Relaxed structures: Fm-3m KCl(100) on R-3m KLaO2(0001)

6 cells of KCl(100) on 10 of KLaO2(0001), with [03-1] along [5-1-40]; the film is strained by +2.8% and −1.1% in the plane and +0.1% along its normal. The learned potential PET-MAD placed the film on the substrate, for up to three pairs of terminations. DFT then relaxed up to 6 Å on each side of the interface, with the rest of the substrate held and the rest of the film rigid, and the same atoms of each slab alone.

The interface (36 Cl, 66 K, 30 La and 60 O atoms), relaxed in r2SCAN+rVV10:
192
Lattice="-1.8517 -9.6214 0 11.1099 -6.4143 0 0 0 50.4" pbc="T T F"
K 1.686 -9.719 7.076
K 9.092 -9.719 7.076
K -0.166 -6.512 7.076
K 7.241 -6.512 7.076
K 5.389 -3.305 7.076
O 3.591 -10.754 8.64
O 1.739 -7.547 8.64
O 9.145 -7.547 8.64
O -0.113 -4.34 8.64
O 7.294 -4.34 8.64
O 9.316 -13.863 8.834
O 0.058 -10.656 8.834
O 7.464 -10.656 8.834
O 5.612 -7.449 8.834
O 3.761 -4.242 8.834
La 7.411 -14.961 9.778
La 5.559 -11.754 9.778
La 3.707 -8.546 9.778
La 1.856 -5.339 9.778
La 0.004 -2.132 9.778
La 9.242 -11.765 10.019
La -0.016 -8.558 10.019
La 7.39 -8.558 10.019
La 5.539 -5.351 10.019
La 3.687 -2.144 10.019
O 7.345 -12.865 11.074
O 5.494 -9.658 11.074
O 3.642 -6.451 11.074
O 11.049 -6.451 11.074
O 1.79 -3.244 11.074
O 3.746 -12.802 11.153
O 1.894 -9.595 11.153
O 9.301 -9.595 11.153
O 0.042 -6.388 11.153
O 7.449 -6.388 11.153
K 9.258 -13.898 12.98
K 3.703 -10.691 12.98
K 7.407 -10.691 12.98
K 1.852 -7.483 12.98
K 5.555 -7.483 12.98
K 9.258 -7.483 12.98
K 0 -4.276 12.98
K 3.703 -4.276 12.98
K 7.407 -4.276 12.98
K 1.852 -1.069 12.98
O 5.555 -11.76 14.864
O 9.258 -11.76 14.864
O 0 -8.552 14.864
O 3.703 -8.552 14.864
O 7.407 -8.552 14.864
O 1.852 -5.345 14.864
O 5.555 -5.345 14.864
O 9.258 -5.345 14.864
O 0 -2.138 14.864
O 3.703 -2.138 14.864
La 7.407 -12.829 16.063
La 1.852 -9.621 16.063
La 5.555 -9.621 16.063
La 9.258 -9.621 16.063
La 0 -6.414 16.063
La 3.703 -6.414 16.063
La 7.407 -6.414 16.063
La 1.852 -3.207 16.063
La 5.555 -3.207 16.063
La 0 0 16.063
O 9.258 -13.898 17.261
O 3.703 -10.691 17.261
O 7.407 -10.691 17.261
O 1.852 -7.483 17.261
O 5.555 -7.483 17.261
O 9.258 -7.483 17.261
O 0 -4.276 17.261
O 3.703 -4.276 17.261
O 7.407 -4.276 17.261
O 1.852 -1.069 17.261
K 5.555 -11.76 19.145
K 9.258 -11.76 19.145
K 0 -8.552 19.145
K 3.703 -8.552 19.145
K 7.407 -8.552 19.145
K 1.852 -5.345 19.145
K 5.555 -5.345 19.145
K 9.258 -5.345 19.145
K 0 -2.138 19.145
K 3.703 -2.138 19.145
O -0.058 -6.427 20.948
O 7.455 -12.803 21.02
O 1.826 -9.696 20.997
O -1.8 -9.612 21.048
O 9.221 -9.641 21.001
O 7.384 -6.459 20.997
O 5.504 -3.237 21.013
O 5.604 -9.618 21.064
O 3.78 -6.371 21.051
O 1.892 -3.2 21.092
La 1.87 -7.496 22.073
La 9.277 -7.48 22.142
La 0.01 -4.276 22.148
La 7.402 -4.287 22.097
La 9.277 -13.924 22.223
La 3.717 -10.708 22.168
La 7.394 -10.689 22.284
La 5.536 -7.501 22.345
La 3.675 -4.308 22.351
La 1.854 -1.092 22.382
O 3.633 -8.592 23.264
O 1.765 -5.42 23.286
O -0.072 -2.194 23.332
O 7.353 -14.928 23.378
O 5.582 -11.883 23.427
O 0.11 -8.479 23.417
O 9.27 -11.774 23.544
O 1.956 -11.689 23.507
O 7.522 -8.52 23.468
O 5.669 -5.312 23.489
K 0.112 -6.38 25.033
K 7.532 -6.445 25.044
K 9.395 -9.506 25.086
K 2.018 -9.446 25.073
K 5.524 -3.235 25.081
K 7.488 -12.968 25.164
Cl 9.98 -11.415 27.608
Cl 5.437 -12.803 27.691
Cl 8.569 -7.58 27.72
K 0.51 -2.302 27.741
Cl 0.39 -9.419 27.794
Cl 3.24 -4.114 27.845
K 6.971 -10.133 27.872
Cl 4.278 -8.469 27.853
K 5.838 -5.878 28.013
K 2.866 -11.128 28.14
K 1.65 -6.688 28.057
K 9.872 -11.649 30.841
K 5.678 -12.786 30.937
Cl 7.103 -10.036 30.921
K -0.017 -9.446 30.926
K 8.732 -7.353 30.873
Cl 0.376 -2.56 30.868
Cl 8.381 -14.312 31.022
K 4.351 -8.445 31.009
Cl 1.595 -6.802 31.02
Cl 5.886 -5.778 30.994
K 3.122 -4.131 31.001
Cl 2.852 -11.124 31.067
K 8.375 -14.315 34.076
Cl 5.598 -12.711 34.076
Cl 9.918 -11.642 34.076
K 2.82 -11.108 34.076
K 7.141 -10.038 34.076
Cl 0.043 -9.504 34.076
Cl 4.363 -8.435 34.076
Cl 8.684 -7.366 34.076
K 1.586 -6.831 34.076
K 5.906 -5.762 34.076
Cl 3.129 -4.159 34.076
K 0.351 -2.555 34.076
Cl 8.375 -14.315 37.199
K 5.598 -12.711 37.199
K 9.918 -11.642 37.199
Cl 2.82 -11.108 37.199
Cl 7.141 -10.038 37.199
K 0.043 -9.504 37.199
K 4.363 -8.435 37.199
K 8.684 -7.366 37.199
Cl 1.586 -6.831 37.199
Cl 5.906 -5.762 37.199
K 3.129 -4.159 37.199
Cl 0.351 -2.555 37.199
K 8.384 -14.313 40.319
Cl 5.6 -12.709 40.32
Cl 9.921 -11.64 40.32
K 2.829 -11.106 40.319
K 7.15 -10.037 40.319
Cl 0.045 -9.502 40.32
Cl 4.366 -8.433 40.32
Cl 8.686 -7.364 40.32
K 1.595 -6.83 40.319
K 5.915 -5.761 40.319
Cl 3.131 -4.156 40.32
K 0.361 -2.554 40.319
Cl 8.373 -14.318 43.434
K 5.598 -12.714 43.406
K 9.919 -11.645 43.406
Cl 2.819 -11.111 43.434
Cl 7.139 -10.042 43.434
K 0.043 -9.507 43.406
K 4.364 -8.438 43.406
K 8.684 -7.369 43.406
Cl 1.584 -6.834 43.434
Cl 5.905 -5.765 43.434
K 3.129 -4.162 43.406
Cl 0.35 -2.558 43.434

The strained slab of Fm-3m KCl(100) alone (36 Cl and 36 K atoms), relaxed in r2SCAN+rVV10:
72
Lattice="-1.8517 -9.6214 0 11.1099 -6.4143 0 0 0 28.8" pbc="T T F"
K 8.336 -14.305 6.634
Cl 5.56 -12.69 6.608
Cl 9.875 -11.631 6.604
K 2.781 -11.095 6.647
K 7.108 -10.02 6.629
Cl -0.002 -9.5 6.607
Cl 4.33 -8.418 6.608
Cl 8.639 -7.349 6.603
K 1.551 -6.823 6.639
K 5.864 -5.743 6.634
Cl 3.081 -4.148 6.607
K 0.308 -2.55 6.626
Cl 8.337 -14.306 9.721
K 5.571 -12.703 9.718
K 9.877 -11.634 9.713
Cl 2.78 -11.098 9.721
Cl 7.106 -10.026 9.721
K 0.001 -9.497 9.718
K 4.332 -8.426 9.72
K 8.651 -7.357 9.712
Cl 1.547 -6.827 9.719
Cl 5.866 -5.746 9.72
K 3.087 -4.15 9.718
Cl 0.308 -2.55 9.719
K 8.335 -14.303 12.839
Cl 5.558 -12.699 12.839
Cl 9.878 -11.63 12.839
K 2.78 -11.095 12.839
K 7.101 -10.026 12.839
Cl 0.003 -9.492 12.839
Cl 4.323 -8.423 12.839
Cl 8.644 -7.354 12.839
K 1.546 -6.819 12.839
K 5.866 -5.75 12.839
Cl 3.089 -4.147 12.839
K 0.311 -2.543 12.839
Cl 8.335 -14.303 15.961
K 5.558 -12.699 15.961
K 9.878 -11.63 15.961
Cl 2.78 -11.095 15.961
Cl 7.101 -10.026 15.961
K 0.003 -9.492 15.961
K 4.323 -8.423 15.961
K 8.644 -7.354 15.961
Cl 1.546 -6.819 15.961
Cl 5.866 -5.75 15.961
K 3.089 -4.147 15.961
Cl 0.311 -2.543 15.961
K 8.345 -14.301 19.082
Cl 5.56 -12.697 19.082
Cl 9.881 -11.628 19.082
K 2.79 -11.094 19.082
K 7.11 -10.025 19.082
Cl 0.005 -9.49 19.082
Cl 4.326 -8.421 19.082
Cl 8.646 -7.352 19.082
K 1.555 -6.818 19.082
K 5.876 -5.749 19.082
Cl 3.092 -4.144 19.082
K 0.321 -2.542 19.082
Cl 8.334 -14.306 22.197
K 5.558 -12.702 22.169
K 9.879 -11.633 22.169
Cl 2.779 -11.099 22.197
Cl 7.099 -10.03 22.197
K 0.004 -9.495 22.169
K 4.324 -8.426 22.169
K 8.645 -7.357 22.169
Cl 1.544 -6.822 22.197
Cl 5.865 -5.753 22.197
K 3.09 -4.15 22.169
Cl 0.31 -2.546 22.197
